Relaxed structures: Be2PN3

In Be2PN3 at 10 GPa, every P atom was replaced by As or Sb. Each began in the structure of Be2PN3, and the atoms and the lattice relaxed at 10 GPa within its symmetry.

Be2PN3 (Cmc21), at 10 GPa, relaxed in optPBE-vdW (VASP):
{"group": "Cmc2_1", "cell": {"a": 8.364, "b": 4.836, "c": 4.54}, "sites": [["Be", "8b", 0.1711, 0.1622, 0.5004], ["N", "4a", 0, 0.3486, 0.642], ["N", "8b", 0.1612, 0.1719, 0.1217], ["P", "4a", 0, 0.3224, 0.0154]]}

Be2PN3 (Cmc21), at 10 GPa, relaxed in r2SCAN+D3(BJ) (our DFT code):
{"group": "Cmc2_1", "cell": {"a": 8.281, "b": 4.788, "c": 4.492}, "sites": [["Be", "8b", 0.1711, 0.1623, 0.5005], ["N", "4a", 0, 0.3487, 0.6418], ["N", "8b", 0.1612, 0.1717, 0.1219], ["P", "4a", 0, 0.3224, 0.015]]}

Be2PN3 (Cmc21), at 10 GPa, relaxed in HSE06 (VASP):
{"group": "Cmc2_1", "cell": {"a": 8.291, "b": 4.792, "c": 4.49}, "sites": [["Be", "8b", 0.1711, 0.1622, 0.5006], ["N", "4a", 0, 0.35, 0.6429], ["N", "8b", 0.1607, 0.1723, 0.1213], ["P", "4a", 0, 0.323, 0.015]]}

Be2AsN3 (Cmc21), at 10 GPa, relaxed in r2SCAN (our DFT code):
{"group": "Cmc2_1", "cell": {"a": 8.559, "b": 4.932, "c": 4.666}, "sites": [["As", "4a", 0, 0.3142, 0.9874], ["Be", "8b", 0.1737, 0.1631, 0.4987], ["N", "4a", 0, 0.3302, 0.378], ["N", "8b", 0.171, 0.1603, 0.8678]]}

Be2AsN3 (Cmc21), at 10 GPa, relaxed in PBEsol (VASP):
{"group": "Cmc2_1", "cell": {"a": 8.564, "b": 4.935, "c": 4.673}, "sites": [["As", "4a", 0, 0.313, 0.9877], ["Be", "8b", 0.1735, 0.1638, 0.4985], ["N", "4a", 0, 0.3277, 0.3811], ["N", "8b", 0.1725, 0.1585, 0.8663]]}

Be2AsN3 (Cmc21), at 10 GPa, relaxed in HSE06 (VASP):
{"group": "Cmc2_1", "cell": {"a": 8.548, "b": 4.923, "c": 4.654}, "sites": [["As", "4a", 0, 0.3141, 0.9878], ["Be", "8b", 0.1738, 0.1633, 0.4986], ["N", "4a", 0, 0.3307, 0.3783], ["N", "8b", 0.1711, 0.1599, 0.8676]]}

Be2SbN3 (Cmc21), at 10 GPa, relaxed in r2SCAN (our DFT code):
{"group": "Cmc2_1", "cell": {"a": 8.928, "b": 5.108, "c": 4.834}, "sites": [["Be", "8b", 0.1787, 0.1656, 0.4971], ["N", "4a", 0, 0.3124, 0.4044], ["N", "8b", 0.1842, 0.1433, 0.8554], ["Sb", "4a", 0, 0.2996, 0.9891]]}

Be2SbN3 (Cmc21), at 10 GPa, relaxed in PBEsol (VASP):
{"group": "Cmc2_1", "cell": {"a": 8.91, "b": 5.099, "c": 4.833}, "sites": [["Be", "8b", 0.1783, 0.1667, 0.4969], ["N", "4a", 0, 0.3097, 0.4082], ["N", "8b", 0.1859, 0.141, 0.8534], ["Sb", "4a", 0, 0.298, 0.9896]]}

Be2SbN3 (Cmc21), at 10 GPa, relaxed in optPBE-vdW (VASP):
{"group": "Cmc2_1", "cell": {"a": 9.004, "b": 5.149, "c": 4.879}, "sites": [["Be", "8b", 0.1787, 0.1656, 0.497], ["N", "4a", 0, 0.3086, 0.4076], ["N", "8b", 0.1861, 0.1419, 0.854], ["Sb", "4a", 0, 0.2988, 0.9887]]}

Be2SbN3 (Cmc21), at 10 GPa, relaxed in r2SCAN+D3(BJ) (our DFT code):
{"group": "Cmc2_1", "cell": {"a": 8.889, "b": 5.087, "c": 4.816}, "sites": [["Be", "8b", 0.1786, 0.166, 0.497], ["N", "4a", 0, 0.3121, 0.4053], ["N", "8b", 0.1845, 0.1427, 0.8549], ["Sb", "4a", 0, 0.2991, 0.9894]]}

Be2SbN3 (Cmc21), at 10 GPa, relaxed in HSE06 (VASP):
{"group": "Cmc2_1", "cell": {"a": 8.906, "b": 5.094, "c": 4.82}, "sites": [["Be", "8b", 0.1787, 0.1661, 0.4969], ["N", "4a", 0, 0.313, 0.405], ["N", "8b", 0.1843, 0.1426, 0.855], ["Sb", "4a", 0, 0.299, 0.9896]]}
